Relaxed structures from a DFT study of an adatom of Sn on free-standing monolayer 2H-WS2

They can include metastable forms and reference structures, such as a clean host or a free molecule. Learned potentials proposed many of the starting structures, and made any amorphous part.

A slab (S72SnW36, charge -1, net moment 3 μB), relaxed in r2SCAN+rVV10:
109
Lattice="19.0199 0 0 -9.5099 16.4717 0 0 0 19" pbc="T T F"
S 0 1.829 6.683
S 3.179 1.828 6.665
S 6.343 1.83 6.673
S 9.511 1.829 6.674
S 12.68 1.829 6.673
S 15.844 1.829 6.664
S -1.585 4.582 6.664
S 1.588 4.583 6.665
S 4.756 4.575 6.673
S 7.927 4.575 6.673
S 11.096 4.576 6.673
S 14.265 4.575 6.672
S -3.169 7.323 6.673
S 0.001 7.32 6.675
S 3.173 7.322 6.673
S 6.341 7.322 6.673
S 9.511 7.32 6.673
S 12.682 7.321 6.673
S -4.754 10.066 6.674
S -1.583 10.066 6.675
S 1.586 10.067 6.675
S 4.755 10.066 6.674
S 7.927 10.065 6.673
S 11.096 10.066 6.672
S -6.336 12.809 6.673
S -3.168 12.812 6.675
S 0.001 12.811 6.676
S 3.171 12.811 6.675
S 6.34 12.81 6.673
S 9.511 12.81 6.672
S -7.919 15.552 6.664
S -4.754 15.556 6.675
S -1.583 15.556 6.675
S 1.586 15.557 6.675
S 4.756 15.556 6.675
S 7.922 15.551 6.664
W 3.167 0.002 8.231
W 6.342 0 8.234
W 9.512 0 8.235
W 12.681 0 8.234
W 15.856 0.002 8.231
W 4.757 2.743 8.232
W 7.927 2.745 8.233
W 11.096 2.745 8.233
W 14.265 2.743 8.231
W 1.607 2.757 8.223
W 17.414 2.757 8.222
W -3.168 5.491 8.231
W 0.001 5.485 8.231
W 3.17 5.492 8.232
W 6.342 5.491 8.233
W 9.512 5.49 8.233
W 12.681 5.491 8.232
W -4.755 8.235 8.233
W -1.584 8.236 8.234
W 1.587 8.236 8.234
W 4.757 8.236 8.234
W 7.926 8.236 8.233
W 11.097 8.236 8.233
W -6.339 10.98 8.233
W -3.168 10.981 8.235
W 0.001 10.98 8.235
W 3.172 10.981 8.235
W 6.341 10.98 8.233
W 9.512 10.981 8.232
W -7.922 13.727 8.231
W -4.754 13.726 8.234
W -1.584 13.726 8.235
W 1.587 13.726 8.235
W 4.756 13.725 8.234
W 7.924 13.726 8.231
W 9.511 16.446 8.223
S 0 1.829 9.767
S 3.172 1.832 9.794
S 6.342 1.831 9.793
S 9.511 1.83 9.794
S 12.682 1.83 9.793
S 15.851 1.832 9.794
S -1.584 4.574 9.794
S 1.588 4.575 9.794
S 4.756 4.575 9.792
S 7.927 4.575 9.793
S 11.096 4.576 9.793
S 14.265 4.575 9.792
S -3.169 7.321 9.793
S 0.001 7.317 9.792
S 3.173 7.32 9.793
S 6.342 7.321 9.793
S 9.511 7.32 9.793
S 12.681 7.32 9.793
S -4.755 10.065 9.794
S -1.583 10.065 9.795
S 1.586 10.066 9.795
S 4.756 10.065 9.794
S 7.928 10.065 9.793
S 11.096 10.066 9.793
S -6.338 12.81 9.793
S -3.169 12.812 9.795
S 0.001 12.811 9.795
S 3.173 12.811 9.795
S 6.342 12.811 9.793
S 9.511 12.811 9.792
S -7.926 15.556 9.794
S -4.757 15.558 9.792
S -1.583 15.556 9.795
S 1.587 15.557 9.795
S 4.759 15.558 9.792
S 7.928 15.555 9.794
Sn -0.002 1.831 12.336

A slab (S72SnW36, charge -2), relaxed in r2SCAN+rVV10:
109
Lattice="19.0199 0 0 -9.5099 16.4717 0 0 0 19" pbc="T T F"
S -0.001 1.829 6.726
S 3.179 1.828 6.699
S 6.34 1.828 6.736
S 9.509 1.83 6.743
S 12.679 1.827 6.735
S 15.839 1.828 6.697
S -1.59 4.584 6.698
S 1.588 4.584 6.699
S 4.748 4.571 6.737
S 7.925 4.574 6.736
S 11.093 4.574 6.735
S 14.27 4.571 6.736
S -3.169 7.321 6.735
S -0.001 7.311 6.743
S 3.168 7.321 6.736
S 6.339 7.321 6.736
S 9.509 7.32 6.737
S 12.679 7.321 6.735
S -4.756 10.065 6.743
S -1.584 10.066 6.741
S 1.583 10.066 6.741
S 4.754 10.065 6.743
S 7.923 10.064 6.735
S 11.095 10.065 6.735
S -6.339 12.811 6.735
S -3.169 12.812 6.741
S -0.001 12.81 6.746
S 3.168 12.812 6.741
S 6.338 12.811 6.735
S 9.509 12.817 6.736
S -7.92 15.548 6.698
S 7.918 15.548 6.698
S -4.763 15.56 6.743
S -1.586 15.554 6.741
S 1.584 15.554 6.741
S 4.762 15.56 6.743
W 3.133 0.02 8.286
W 6.341 0.002 8.301
W 12.678 0.002 8.301
W 15.886 0.021 8.286
W 4.741 2.731 8.293
W 7.92 2.748 8.301
W 11.099 2.748 8.3
W 14.278 2.73 8.292
W 1.617 2.764 8.263
W 17.4 2.763 8.262
W -0.001 5.447 8.286
W -3.152 5.485 8.292
W 3.15 5.485 8.293
W 6.342 5.491 8.298
W 9.509 5.488 8.3
W 12.677 5.491 8.297
W -1.589 8.235 8.301
W 1.587 8.235 8.301
W 4.755 8.229 8.301
W 7.923 8.236 8.3
W 11.096 8.236 8.299
W 14.264 8.229 8.3
W -3.167 10.982 8.305
W -0.001 10.978 8.307
W 3.166 10.982 8.306
W 6.345 10.983 8.301
W 9.509 10.977 8.297
W 12.674 10.983 8.3
W -7.921 13.744 8.292
W -4.757 13.723 8.301
W -1.588 13.727 8.307
W 1.586 13.727 8.307
W 4.756 13.723 8.301
W 7.919 13.745 8.292
W 9.509 16.432 8.262
W -0.001 16.467 8.305
S -0.002 1.829 9.886
S 3.143 1.839 9.869
S 6.33 1.831 9.863
S 9.509 1.833 9.862
S 12.689 1.831 9.863
S 15.876 1.839 9.87
S -1.581 4.546 9.869
S 1.579 4.547 9.87
S 4.745 4.569 9.855
S 7.923 4.576 9.864
S 11.096 4.575 9.864
S 14.274 4.569 9.855
S -3.167 7.311 9.863
S -0.001 7.294 9.852
S 3.166 7.311 9.863
S 6.339 7.318 9.864
S 9.509 7.32 9.864
S 12.679 7.318 9.864
S -4.759 10.063 9.862
S -1.585 10.061 9.87
S 1.583 10.061 9.87
S 4.758 10.063 9.862
S 7.926 10.066 9.864
S 11.092 10.066 9.864
S -6.347 12.818 9.863
S -3.174 12.813 9.87
S -0.001 12.81 9.87
S 3.172 12.813 9.87
S 6.345 12.818 9.863
S 9.509 12.822 9.855
S -7.948 15.574 9.869
S -4.778 15.568 9.852
S -1.589 15.557 9.87
S 1.588 15.557 9.87
S 4.777 15.569 9.851
S 7.946 15.575 9.87
Sn -0.028 1.828 12.303

A slab (S72SnW36, charge +2), relaxed in HSE06:
109
Lattice="18.9535 0 0 -9.4768 16.4142 0 0 0 19" pbc="T T F"
S 3.159 1.815 7.024
S 6.315 1.817 6.999
S 9.477 1.816 6.986
S 12.639 1.817 6.999
S 15.795 1.815 7.024
S -1.582 4.537 7.018
S 1.583 4.537 7.018
S 4.739 4.548 6.998
S 14.215 4.548 6.998
S 7.898 4.552 6.984
S 11.056 4.552 6.985
S -3.16 7.284 6.992
S 0 7.275 6.998
S 3.16 7.284 6.992
S 6.319 7.287 6.987
S 9.477 7.288 6.986
S 12.635 7.287 6.987
S -4.742 10.025 6.994
S -1.582 10.022 6.989
S 1.582 10.022 6.989
S 4.743 10.025 6.994
S 7.901 10.025 7.002
S 11.053 10.025 7.002
S -6.332 12.763 7.022
S -3.17 12.765 7.001
S 0 12.761 6.99
S 3.17 12.765 7
S 6.332 12.763 7.022
S 9.477 12.758 7.027
S -4.749 15.503 7.02
S -1.583 15.497 6.993
S 1.583 15.497 6.993
S 4.75 15.503 7.02
S 0 1.803 7.074
S -7.908 15.5 7.076
S 7.908 15.5 7.076
W 7.902 2.731 8.548
W 11.052 2.731 8.548
W 6.323 5.465 8.548
W 9.477 5.463 8.544
W 12.631 5.465 8.549
W 1.581 8.199 8.55
W 4.741 8.198 8.549
W 14.213 8.198 8.549
W 0 10.935 8.546
W 0 16.409 8.549
W 3.179 0.014 8.601
W 15.775 0.014 8.601
W 1.609 2.734 8.599
W 4.751 2.735 8.571
W 14.203 2.735 8.571
W 17.345 2.734 8.599
W 0 5.461 8.571
W 3.166 5.468 8.561
W 15.788 5.468 8.561
W -1.581 8.199 8.55
W 7.898 8.194 8.55
W 11.055 8.194 8.551
W -3.16 10.934 8.552
W 3.16 10.934 8.552
W 6.317 10.926 8.565
W 9.477 10.92 8.575
W 12.636 10.926 8.565
W 7.907 13.642 8.603
W 11.047 13.642 8.603
W -4.741 13.672 8.574
W -1.579 13.672 8.552
W 1.579 13.672 8.552
W 4.741 13.672 8.574
W -3.151 16.41 8.563
W 3.152 16.41 8.563
W 9.477 16.406 8.635
S 6.339 1.822 10.12
S 9.477 1.818 10.108
S 12.615 1.822 10.12
S -1.595 4.58 10.134
S 1.595 4.58 10.134
S 4.754 4.567 10.119
S 7.903 4.554 10.106
S 11.051 4.554 10.106
S 14.2 4.567 10.119
S -3.162 7.296 10.112
S 0 7.297 10.114
S 3.163 7.297 10.112
S 6.32 7.285 10.109
S 9.477 7.28 10.108
S 12.634 7.285 10.109
S -4.731 10.014 10.114
S -1.577 10.023 10.107
S 1.578 10.024 10.107
S 4.732 10.014 10.114
S 7.892 10.001 10.123
S 11.062 10.001 10.123
S -6.301 12.731 10.138
S 6.301 12.731 10.138
S -3.15 12.754 10.116
S 0 12.756 10.108
S 3.15 12.754 10.116
S -4.706 15.494 10.137
S -1.569 15.493 10.113
S 1.569 15.493 10.113
S 4.706 15.494 10.137
S 3.198 1.839 10.157
S 15.756 1.839 10.157
S 0 1.889 10.169
S 9.477 12.714 10.161
S -7.834 15.458 10.173
S 7.835 15.458 10.173
Sn 9.477 16.41 12.016

A slab (S72SnW36, charge +1, net moment 1 μB), relaxed in HSE06:
109
Lattice="18.9535 0 0 -9.4768 16.4142 0 0 0 19" pbc="T T F"
S 9.461 1.826 6.839
S 12.623 1.826 6.839
S -1.598 4.553 6.844
S 1.565 4.558 6.837
S 4.729 4.553 6.844
S 7.883 4.557 6.839
S 11.042 4.558 6.834
S 14.201 4.557 6.839
S -3.175 7.291 6.83
S -0.016 7.292 6.83
S 3.147 7.292 6.83
S 6.305 7.291 6.83
S 9.463 7.291 6.828
S 12.621 7.291 6.828
S -4.752 10.028 6.824
S -1.594 10.03 6.825
S 1.565 10.031 6.825
S 4.724 10.03 6.825
S 7.883 10.028 6.824
S 11.042 10.026 6.823
S -6.331 12.764 6.827
S -3.173 12.767 6.829
S -0.015 12.77 6.828
S 3.145 12.77 6.828
S 6.303 12.767 6.828
S 9.461 12.764 6.827
S -7.911 15.497 6.834
S -4.753 15.504 6.841
S -1.598 15.508 6.839
S 1.565 15.506 6.834
S 4.728 15.508 6.838
S 7.883 15.503 6.84
S -0.018 1.826 6.867
S 3.149 1.826 6.867
S 6.299 1.831 6.851
S 15.785 1.831 6.85
W 6.301 0.001 8.404
W 9.463 0.001 8.396
W 12.621 0.001 8.396
W 15.782 0.001 8.403
W 4.736 2.748 8.42
W 7.886 2.737 8.403
W 11.042 2.737 8.396
W 14.198 2.737 8.403
W 17.348 2.748 8.419
W 1.565 2.752 8.406
W -0.017 5.475 8.395
W 3.148 5.475 8.395
W 6.307 5.475 8.398
W 9.464 5.472 8.393
W 12.62 5.472 8.393
W 15.777 5.475 8.398
W -1.596 8.208 8.386
W 1.565 8.208 8.385
W 4.726 8.208 8.386
W 7.885 8.206 8.386
W 11.042 8.205 8.385
W 14.199 8.206 8.386
W -3.174 10.941 8.384
W -0.015 10.943 8.384
W 3.145 10.943 8.384
W 6.304 10.941 8.384
W 9.462 10.937 8.383
W 12.622 10.937 8.383
W -4.752 13.673 8.391
W -1.594 13.678 8.39
W 1.565 13.679 8.388
W 4.725 13.678 8.389
W 7.882 13.673 8.391
W 11.042 13.667 8.389
W -6.339 16.393 8.403
W 9.47 16.393 8.402
S -3.176 7.304 9.948
S -0.016 7.305 9.947
S 3.146 7.305 9.947
S 6.307 7.304 9.949
S 9.464 7.298 9.947
S 12.62 7.298 9.947
S -4.753 10.029 9.943
S -1.594 10.032 9.943
S 1.565 10.033 9.942
S 4.724 10.032 9.943
S 7.883 10.029 9.943
S 11.042 10.027 9.942
S -6.331 12.754 9.946
S -3.171 12.76 9.946
S -0.014 12.764 9.945
S 3.144 12.764 9.945
S 6.302 12.76 9.946
S 9.461 12.754 9.946
S -0.013 1.806 9.967
S 3.143 1.806 9.967
S 6.318 1.823 9.967
S 9.468 1.823 9.957
S 12.617 1.823 9.957
S 15.766 1.822 9.967
S -1.601 4.579 9.964
S 1.565 4.583 9.955
S 4.731 4.579 9.964
S 7.889 4.565 9.957
S 11.042 4.562 9.953
S 14.195 4.565 9.957
S -7.912 15.476 9.959
S -4.749 15.487 9.958
S -1.591 15.497 9.954
S 1.565 15.499 9.952
S 4.722 15.497 9.954
S 7.88 15.487 9.957
Sn 1.564 1.887 12.177

A slab (S72SnW36, charge +1, net moment 1 μB), relaxed in HSE06:
109
Lattice="18.9535 0 0 -9.4768 16.4142 0 0 0 19" pbc="T T F"
S 3.156 1.822 6.836
S 6.314 1.82 6.83
S 9.472 1.82 6.827
S 12.63 1.822 6.832
S 15.789 1.826 6.845
S 1.571 4.555 6.842
S 4.733 4.558 6.829
S 7.893 4.557 6.826
S 11.052 4.557 6.83
S 14.209 4.556 6.84
S -3.168 7.289 6.84
S -0.011 7.285 6.84
S 3.15 7.291 6.831
S 6.312 7.293 6.827
S 9.473 7.293 6.83
S 12.629 7.292 6.836
S -4.748 10.027 6.841
S -1.591 10.025 6.837
S 1.569 10.025 6.831
S 4.731 10.027 6.828
S 7.893 10.027 6.833
S 11.05 10.028 6.841
S -3.174 12.763 6.841
S -0.011 12.761 6.831
S 3.151 12.762 6.828
S 6.313 12.762 6.833
S 9.476 12.761 6.846
S -4.747 15.498 6.843
S -1.588 15.497 6.832
S 1.572 15.498 6.828
S 4.732 15.501 6.832
S 7.891 15.498 6.84
S -0.012 1.822 6.868
S -1.591 4.548 6.851
S -6.334 12.763 6.853
S -7.905 15.493 6.869
W 3.166 0.013 8.405
W 1.594 2.736 8.404
W 4.741 2.737 8.391
W 7.894 2.734 8.386
W 11.048 2.733 8.388
W 14.202 2.733 8.399
W 17.349 2.736 8.419
W -0.008 5.465 8.404
W 3.156 5.471 8.393
W 6.315 5.47 8.385
W 9.471 5.468 8.387
W 12.627 5.468 8.394
W 15.784 5.469 8.403
W -1.588 8.203 8.397
W 1.572 8.203 8.392
W 4.732 8.203 8.387
W 7.891 8.202 8.388
W 11.049 8.201 8.395
W 14.206 8.202 8.398
W -3.168 10.938 8.398
W -0.008 10.938 8.391
W 3.151 10.938 8.387
W 6.31 10.936 8.389
W 9.468 10.933 8.4
W 12.628 10.935 8.405
W -4.749 13.675 8.406
W -1.587 13.675 8.393
W 1.571 13.674 8.387
W 4.73 13.674 8.388
W 7.888 13.67 8.398
W 11.043 13.658 8.421
W -3.162 16.412 8.394
W -0.006 16.411 8.387
W 3.149 16.411 8.389
W 6.306 16.411 8.397
W 9.455 16.402 8.408
S 6.322 1.825 9.948
S 9.47 1.821 9.945
S 4.741 4.563 9.948
S 7.892 4.557 9.945
S 11.045 4.555 9.949
S 3.156 7.296 9.949
S 6.311 7.291 9.945
S 9.467 7.288 9.949
S 1.573 10.028 9.948
S 4.729 10.026 9.946
S -0.006 12.763 9.948
S 3.15 12.761 9.945
S 6.303 12.757 9.95
S -1.581 15.5 9.949
S 1.57 15.497 9.946
S 4.722 15.495 9.949
S 0.008 1.83 9.968
S 3.174 1.834 9.961
S 12.619 1.818 9.95
S 15.767 1.816 9.965
S -1.594 4.568 9.967
S 1.583 4.566 9.959
S 14.2 4.557 9.958
S -3.168 7.295 9.958
S -0.005 7.295 9.955
S 12.626 7.289 9.955
S -4.743 10.023 9.959
S -1.584 10.028 9.954
S 7.884 10.02 9.951
S 11.046 10.019 9.959
S 9.456 12.746 9.966
S -6.318 12.75 9.969
S -3.162 12.762 9.957
S -7.889 15.508 9.969
S -4.732 15.503 9.96
S 7.869 15.487 9.958
Sn 0.723 0.413 12.174

A slab (S72SnW36, net moment 2 μB), relaxed in HSE06:
109
Lattice="18.9535 0 0 -9.4768 16.4142 0 0 0 19" pbc="T T F"
S -0.016 1.829 6.639
S 3.146 1.829 6.638
S 6.303 1.824 6.644
S 9.463 1.824 6.644
S 12.622 1.824 6.645
S 15.78 1.824 6.646
S -1.594 4.561 6.646
S 1.565 4.559 6.647
S 4.724 4.562 6.645
S 7.883 4.56 6.644
S 11.042 4.56 6.645
S 14.201 4.56 6.645
S -3.173 7.296 6.646
S -0.014 7.296 6.647
S 3.144 7.296 6.647
S 6.303 7.296 6.646
S 9.462 7.296 6.645
S 12.622 7.296 6.645
S -4.752 10.03 6.645
S -1.593 10.031 6.646
S 1.565 10.031 6.647
S 4.724 10.032 6.647
S 7.882 10.031 6.646
S 11.042 10.032 6.646
S -6.329 12.763 6.639
S -3.174 12.767 6.646
S -0.014 12.767 6.646
S 3.145 12.767 6.647
S 6.304 12.768 6.648
S 9.458 12.763 6.64
S -4.748 15.502 6.638
S -1.592 15.502 6.644
S 1.566 15.502 6.646
S 4.723 15.502 6.646
S 7.877 15.501 6.64
S -7.912 15.503 6.653
W 3.16 0.009 8.196
W 6.304 -0.001 8.201
W 9.463 0.001 8.203
W 12.621 0.001 8.204
W 15.78 -0.001 8.204
W 18.924 0.009 8.196
W 1.565 2.731 8.202
W 4.723 2.737 8.201
W 7.883 2.736 8.202
W 11.042 2.736 8.203
W 14.2 2.736 8.203
W 17.361 2.737 8.203
W -0.015 5.471 8.204
W 3.145 5.472 8.204
W 6.304 5.472 8.203
W 9.462 5.472 8.203
W 12.621 5.472 8.203
W 15.78 5.472 8.204
W -1.594 8.208 8.205
W 1.565 8.207 8.205
W 4.724 8.208 8.205
W 7.883 8.207 8.204
W 11.042 8.207 8.203
W 14.201 8.207 8.204
W -3.174 10.943 8.204
W -0.014 10.943 8.205
W 3.145 10.943 8.206
W 6.304 10.943 8.205
W 9.461 10.944 8.203
W 12.623 10.944 8.203
W -4.757 13.681 8.202
W -1.594 13.68 8.203
W 1.565 13.679 8.205
W 4.724 13.68 8.205
W 7.887 13.681 8.204
W 11.042 13.661 8.196
S -0.015 1.822 9.763
S 3.146 1.823 9.763
S 6.304 1.824 9.759
S 9.462 1.825 9.761
S 12.621 1.825 9.761
S 15.78 1.825 9.761
S -1.594 4.56 9.762
S 1.565 4.557 9.761
S 4.725 4.56 9.761
S 7.883 4.559 9.761
S 11.042 4.56 9.761
S 14.2 4.56 9.762
S -3.174 7.295 9.762
S -0.014 7.295 9.763
S 3.145 7.295 9.763
S 6.304 7.295 9.762
S 9.463 7.295 9.761
S 12.621 7.295 9.761
S -4.753 10.031 9.762
S -1.594 10.032 9.763
S 1.565 10.031 9.763
S 4.724 10.031 9.764
S 7.883 10.03 9.763
S 11.042 10.031 9.761
S -6.334 12.767 9.763
S -3.176 12.769 9.76
S -0.015 12.768 9.763
S 3.145 12.767 9.764
S 6.306 12.768 9.762
S 9.465 12.767 9.764
S -7.911 15.503 9.751
S -4.753 15.505 9.762
S -1.594 15.503 9.761
S 1.565 15.503 9.762
S 4.723 15.503 9.763
S 7.885 15.505 9.764
Sn -7.92 15.504 12.362

A slab (S72SnW36, charge +2), relaxed in rev-vdW-DF2:
109
Lattice="19.0394 0 0 -9.5197 16.4886 0 0 0 19" pbc="T T F"
S -0.001 1.821 7.045
S 3.174 1.833 6.995
S 6.344 1.834 6.976
S 9.519 1.833 6.965
S 12.694 1.834 6.976
S 15.864 1.833 6.995
S -1.591 4.568 6.994
S 1.589 4.567 6.994
S 4.761 4.577 6.976
S 7.933 4.58 6.962
S 11.105 4.58 6.962
S 14.277 4.577 6.976
S -3.175 7.324 6.97
S -0.001 7.316 6.977
S 3.174 7.324 6.97
S 6.347 7.327 6.965
S 9.519 7.327 6.963
S 12.691 7.327 6.965
S -4.764 10.077 6.97
S -1.589 10.075 6.967
S 1.588 10.075 6.967
S 4.763 10.077 6.97
S 7.936 10.076 6.976
S 11.103 10.076 6.976
S -6.36 12.827 6.994
S -3.184 12.83 6.977
S -0.001 12.826 6.967
S 3.183 12.83 6.977
S 6.358 12.827 6.994
S 9.519 12.822 6.995
S -7.943 15.578 7.045
S -4.769 15.581 6.994
S -1.59 15.575 6.97
S 1.589 15.575 6.97
S 4.768 15.581 6.993
S 7.942 15.578 7.044
W 9.519 0.003 8.544
W 7.937 2.752 8.544
W 11.101 2.752 8.544
W 6.352 5.498 8.544
W 9.519 5.496 8.539
W 12.687 5.498 8.544
W -1.589 8.243 8.546
W 1.588 8.243 8.546
W 4.762 8.242 8.544
W 7.934 8.238 8.544
W 11.104 8.238 8.544
W 14.276 8.242 8.544
W -3.176 10.991 8.546
W -0.001 10.992 8.542
W 3.175 10.991 8.546
W -1.587 13.742 8.546
W 1.586 13.742 8.546
W -0.001 0 8.622
W 3.193 0.024 8.589
W 6.353 0.005 8.556
W 12.685 0.005 8.556
W 15.845 0.024 8.589
W 1.617 2.754 8.589
W 4.773 2.755 8.565
W 14.265 2.756 8.565
W 17.421 2.754 8.589
W -0.001 5.492 8.565
W 3.181 5.5 8.556
W 15.857 5.5 8.556
W 6.346 10.983 8.556
W 9.519 10.977 8.565
W 12.692 10.983 8.556
W -4.764 13.742 8.565
W 4.763 13.742 8.565
W 7.943 13.71 8.589
W 11.095 13.71 8.589
S 6.366 1.838 10.132
S 9.519 1.835 10.121
S 12.672 1.838 10.132
S -1.603 4.606 10.145
S 1.602 4.606 10.145
S 4.775 4.594 10.132
S 7.938 4.583 10.12
S 11.1 4.583 10.12
S 14.263 4.594 10.132
S -3.178 7.336 10.125
S -0.001 7.336 10.127
S 3.177 7.336 10.125
S 6.348 7.326 10.121
S 9.519 7.321 10.12
S 12.69 7.326 10.121
S -4.755 10.068 10.125
S -1.586 10.077 10.12
S 1.585 10.077 10.12
S 4.754 10.068 10.125
S 7.928 10.055 10.132
S 11.11 10.055 10.132
S -6.333 12.798 10.145
S -3.167 12.82 10.126
S -0.001 12.823 10.12
S 3.166 12.82 10.126
S 6.331 12.798 10.145
S -4.73 15.573 10.145
S -1.578 15.572 10.125
S 1.576 15.572 10.125
S 4.729 15.573 10.145
S -0.001 1.908 10.17
S 3.21 1.853 10.167
S 15.828 1.853 10.167
S 9.519 12.781 10.167
S -7.868 15.534 10.17
S 7.867 15.534 10.17
Sn 19.037 -0.001 12.038

A slab (S72SnW36, charge +1, net moment 1 μB), relaxed in rev-vdW-DF2:
109
Lattice="19.0394 0 0 -9.5197 16.4886 0 0 0 19" pbc="T T F"
S 0 1.833 6.827
S 3.178 1.829 6.835
S 6.347 1.831 6.832
S 9.52 1.831 6.829
S 12.692 1.831 6.832
S 15.861 1.829 6.835
S -1.589 4.578 6.825
S 1.589 4.578 6.826
S 4.762 4.578 6.826
S 7.934 4.577 6.824
S 11.106 4.577 6.824
S 14.278 4.578 6.826
S -3.174 7.328 6.822
S 0 7.328 6.822
S 3.174 7.328 6.822
S 6.346 7.326 6.821
S 9.52 7.324 6.82
S 12.693 7.326 6.821
S -4.76 10.077 6.825
S -1.587 10.079 6.825
S 1.587 10.079 6.825
S 4.76 10.077 6.825
S 7.932 10.073 6.823
S 11.107 10.073 6.823
S -6.346 12.824 6.833
S -3.177 12.83 6.833
S 0 12.828 6.83
S 3.177 12.83 6.833
S 6.346 12.824 6.833
S 9.52 12.817 6.823
S -4.762 15.579 6.841
S -1.587 15.575 6.833
S 1.587 15.575 6.833
S 4.762 15.579 6.841
S -7.928 15.575 6.856
S 7.928 15.575 6.856
W 0 0.019 8.411
W 3.187 0.015 8.425
W 6.35 0.002 8.413
W 9.52 0.002 8.408
W 12.689 0.002 8.413
W 15.852 0.015 8.425
W 7.935 2.749 8.405
W 11.105 2.749 8.405
W -1.589 2.75 8.406
W 1.589 2.75 8.406
W 4.764 2.752 8.409
W 14.275 2.752 8.409
W 0 5.497 8.399
W 3.176 5.497 8.4
W 6.348 5.496 8.399
W 9.52 5.495 8.398
W 12.691 5.496 8.399
W 15.864 5.497 8.4
W -4.761 8.242 8.398
W -1.587 8.244 8.398
W 1.587 8.244 8.398
W 4.761 8.242 8.398
W 7.933 8.239 8.397
W 11.106 8.239 8.397
W -3.174 10.992 8.403
W 0 10.993 8.402
W 3.174 10.992 8.403
W 6.347 10.987 8.403
W 9.52 10.982 8.401
W 12.693 10.987 8.403
W -4.763 13.743 8.413
W -1.587 13.742 8.408
W 1.586 13.742 8.408
W 4.763 13.743 8.413
W 7.942 13.717 8.408
W 11.097 13.717 8.408
S 3.18 1.85 9.992
S 6.352 1.838 9.986
S 9.52 1.835 9.982
S 12.687 1.838 9.986
S 15.859 1.85 9.992
S 0 1.852 9.984
S -1.588 4.587 9.977
S 1.588 4.587 9.977
S 4.763 4.588 9.979
S 7.935 4.583 9.977
S 11.105 4.583 9.977
S 14.276 4.588 9.979
S -3.174 7.329 9.974
S 0 7.329 9.974
S 3.174 7.329 9.974
S 6.347 7.327 9.974
S 9.52 7.325 9.974
S 12.692 7.327 9.974
S -4.759 10.071 9.977
S -1.586 10.075 9.976
S 1.586 10.075 9.976
S 4.759 10.071 9.977
S 7.932 10.065 9.976
S 11.107 10.065 9.976
S -6.346 12.812 9.985
S -3.172 12.822 9.983
S 0 12.822 9.981
S 3.172 12.822 9.983
S 6.346 12.812 9.985
S 9.52 12.803 9.988
S -7.929 15.554 9.986
S -4.746 15.573 9.993
S -1.582 15.573 9.985
S 1.582 15.573 9.985
S 4.746 15.573 9.993
S 7.928 15.554 9.986
Sn 9.518 15.662 12.18

A slab (S72SnW36, net moment 2 μB), relaxed in rev-vdW-DF2:
109
Lattice="19.0394 0 0 -9.5197 16.4886 0 0 0 19" pbc="T T F"
S 3.184 1.83 6.641
S 15.857 1.831 6.64
S -1.59 4.59 6.64
S 1.59 4.59 6.641
S -7.926 15.565 6.641
S 7.927 15.566 6.641
S 0.001 1.833 6.652
S 6.351 1.831 6.658
S 9.52 1.831 6.661
S 12.69 1.832 6.657
S 4.761 4.581 6.656
S 7.934 4.58 6.66
S 11.105 4.581 6.66
S 14.278 4.581 6.656
S -3.175 7.332 6.658
S 0 7.33 6.659
S 3.174 7.332 6.658
S 6.347 7.329 6.66
S 9.519 7.328 6.661
S 12.692 7.329 6.66
S -4.76 10.077 6.661
S -1.586 10.078 6.662
S 1.586 10.078 6.662
S 4.759 10.077 6.662
S 7.932 10.075 6.66
S 11.106 10.075 6.66
S -6.344 12.821 6.657
S -3.172 12.824 6.662
S 0.001 12.824 6.664
S 3.173 12.824 6.662
S 6.345 12.822 6.658
S 9.52 12.823 6.657
S -4.758 15.572 6.658
S -1.585 15.572 6.662
S 1.587 15.572 6.662
S 4.759 15.572 6.658
W 3.167 0.004 8.225
W 6.347 0.001 8.234
W 9.52 0 8.237
W 12.694 0.001 8.234
W 15.874 0.005 8.225
W 4.76 2.745 8.229
W 7.933 2.749 8.235
W 11.107 2.749 8.235
W 14.28 2.746 8.228
W 1.607 2.759 8.21
W 17.433 2.76 8.21
W -3.171 5.497 8.228
W 0 5.489 8.225
W 3.171 5.497 8.229
W 6.347 5.496 8.234
W 9.52 5.496 8.236
W 12.692 5.497 8.234
W -4.761 8.244 8.235
W -1.588 8.244 8.235
W 1.588 8.244 8.235
W 4.76 8.244 8.236
W 7.933 8.244 8.237
W 11.106 8.244 8.236
W -6.347 10.992 8.236
W -3.173 10.992 8.238
W 0 10.992 8.238
W 3.173 10.993 8.238
W 6.347 10.992 8.236
W 9.519 10.992 8.234
W -7.931 13.742 8.229
W -4.761 13.74 8.234
W -1.587 13.741 8.238
W 1.588 13.741 8.238
W 4.761 13.74 8.235
W 7.931 13.743 8.229
W 9.52 16.466 8.21
S 0 1.833 9.774
S 3.168 1.835 9.804
S 6.345 1.832 9.809
S 9.52 1.833 9.811
S 12.696 1.833 9.808
S 15.873 1.836 9.804
S -1.586 4.574 9.804
S 1.586 4.573 9.804
S 4.758 4.579 9.806
S 7.932 4.58 9.811
S 11.107 4.58 9.811
S 14.282 4.579 9.805
S -3.173 7.326 9.809
S 0 7.321 9.806
S 3.173 7.326 9.809
S 6.346 7.327 9.811
S 9.519 7.328 9.812
S 12.693 7.327 9.811
S -4.761 10.076 9.812
S -1.587 10.075 9.813
S 1.587 10.075 9.813
S 4.761 10.076 9.812
S 7.933 10.077 9.811
S 11.105 10.077 9.811
S -6.348 12.826 9.809
S -3.175 12.825 9.812
S 0.001 12.825 9.814
S 3.176 12.826 9.813
S 6.349 12.827 9.809
S 9.52 12.827 9.806
S -7.939 15.576 9.804
S -4.766 15.576 9.805
S -1.588 15.574 9.812
S 1.589 15.574 9.812
S 4.768 15.577 9.805
S 7.939 15.577 9.804
Sn -0.003 1.83 12.36
